Relaxed surfaces of CrGa3O6 (P-4m2)

Miller indices refer to the conventional cell with roughly a = 5.9 Å, c = 11.9 Å. A slab's termination, or an adsorbate's site, needn't be the most stable one. Unless it was free, the lattice is the bulk crystal's, which may come from another functional.

A (001) slab (4 Cr, 12 Ga and 24 O atoms), relaxed in r2SCAN+U:
40
Lattice="5.9528 0 0 0.0015 5.9528 0 0 0 24.27" pbc="T T F"
O 1.7 0 7.148
O 4.252 0 7.148
O 1.697 2.977 7.15
O 4.257 2.977 7.151
Ga 2.977 1.492 7.416
Ga 2.978 4.46 7.416
Ga 0 0 7.958
Ga 0.001 2.976 7.978
O 0.001 1.481 9.052
O 0.001 4.471 9.053
O 2.976 1.496 9.314
O 2.978 4.456 9.314
Ga 2.976 0 10.328
Ga 2.977 2.976 10.394
Cr 0.001 1.521 11.033
Cr 5.953 4.432 11.033
O 4.609 0.002 11.221
O 1.31 2.976 11.183
O 4.644 2.976 11.183
O 1.345 5.95 11.221
O 5.951 1.344 13.049
O 0.004 4.609 13.049
O 2.977 1.309 13.087
O 2.978 4.644 13.087
Cr 1.521 0.001 13.237
Cr 4.433 5.952 13.237
Ga 0.001 2.976 13.942
Ga 2.977 2.976 13.876
O 1.497 2.976 14.956
O 4.458 2.977 14.956
O 1.481 0 15.217
O 4.471 0 15.218
Ga 0 0 16.312
Ga 2.976 0 16.292
Ga 1.493 2.976 16.854
Ga 4.462 2.976 16.853
O 0 1.701 17.122
O 2.977 1.697 17.119
O 0.001 4.253 17.122
O 2.977 4.257 17.12

A (110) slab (12 Cr, 36 Ga and 72 O atoms), relaxed in r2SCAN+U:
120
Lattice="8.4174 0 0 0 11.8529 0 0 0 26.9093" pbc="T T F"
O 0.757 2.963 8.001
O 3.478 8.79 8
O 7.258 1.157 8.071
O 5.334 2.926 8.092
O 5.417 7.014 8.083
O 7.279 8.824 8.067
O 3.104 5.165 8.238
O 1.091 11.131 8.246
Cr 5.288 0.986 8.317
Ga 7.234 3.055 8.288
Ga 7.324 6.868 8.349
Ga 5.39 8.917 8.295
O 3.299 0.818 8.373
Ga 1.196 4.79 8.445
O 7.489 4.93 8.362
O 0.862 6.715 8.36
Cr 3.062 10.748 8.387
O 5.087 10.838 8.361
Ga 0.676 1.11 8.636
Ga 3.546 6.988 8.619
Ga 8.283 9.997 9.102
Ga 4.342 4.071 9.156
O 5.226 0.949 10.237
O 7.36 2.986 10.201
O 3.183 3.06 10.197
O 5.276 8.898 10.206
O 1.01 8.986 10.165
Cr 3.181 1.102 10.345
O 0.95 4.965 10.345
O 7.428 6.845 10.3
Ga 1.04 7.06 10.325
O 3.233 10.922 10.295
O 1.258 1.069 10.395
O 5.385 4.942 10.422
O 2.951 6.961 10.376
Cr 5.284 10.802 10.411
O 7.234 10.858 10.385
Ga 7.349 4.863 10.482
Ga 6.433 1.927 11.32
Ga 6.191 7.825 11.328
Ga 2.044 9.911 11.348
Ga 2.152 3.989 11.382
O 3.04 1.014 12.3
O 1.174 6.958 12.264
Ga 3.114 7.02 12.316
O 5.398 10.896 12.331
Cr 1.088 1.082 12.358
O 5.272 2.88 12.384
O 1.031 3.024 12.44
Ga 5.248 4.811 12.369
O 7.2 4.949 12.37
O 7.329 8.821 12.374
O 3.184 8.952 12.395
Cr 7.352 10.771 12.359
O 7.484 0.936 12.493
O 3.256 4.988 12.515
O 5.102 6.862 12.495
O 0.961 10.912 12.495
Ga 4.223 1.807 13.448
Ga 8.395 7.741 13.414
Ga 8.395 4.112 13.496
Ga 4.223 10.045 13.461
O 0.961 0.941 14.414
O 5.102 4.991 14.414
O 3.256 6.865 14.395
O 7.484 10.917 14.417
O 3.184 2.901 14.514
O 7.329 3.032 14.535
O 7.2 6.903 14.54
Ga 5.248 7.042 14.54
O 1.031 8.829 14.469
O 5.272 8.973 14.525
O 5.398 0.957 14.579
Cr 7.352 1.082 14.55
Ga 3.114 4.833 14.593
O 1.174 4.895 14.646
Cr 1.088 10.771 14.552
O 3.04 10.839 14.609
Ga 2.152 7.863 15.527
Ga 2.044 1.942 15.562
Ga 6.191 4.028 15.581
Ga 6.433 9.926 15.589
Ga 7.349 6.99 16.428
O 7.234 0.995 16.524
Cr 5.284 1.051 16.498
O 2.951 4.892 16.533
O 5.385 6.911 16.487
O 1.258 10.783 16.514
O 3.233 0.931 16.614
Ga 1.04 4.793 16.584
O 7.428 5.008 16.609
O 0.95 6.888 16.564
Cr 3.181 10.751 16.565
O 1.01 2.867 16.744
O 5.276 2.955 16.704
O 3.183 8.793 16.712
O 7.36 8.867 16.708
O 5.226 10.904 16.673
Ga 8.283 1.856 17.807
Ga 4.342 7.782 17.753
Ga 3.546 4.865 18.29
Ga 0.676 10.743 18.273
O 5.087 1.015 18.549
Cr 3.062 1.105 18.523
O 0.862 5.138 18.549
O 7.489 6.923 18.547
Ga 1.196 7.063 18.464
O 3.299 11.035 18.536
Ga 5.39 2.936 18.615
Ga 7.324 4.985 18.56
Ga 7.234 8.798 18.621
Cr 5.288 10.866 18.592
O 1.091 0.722 18.664
O 3.104 6.688 18.672
O 7.279 3.029 18.842
O 5.417 4.839 18.827
O 5.334 8.927 18.817
O 7.258 10.696 18.838
O 3.478 3.063 18.909
O 0.757 8.89 18.909
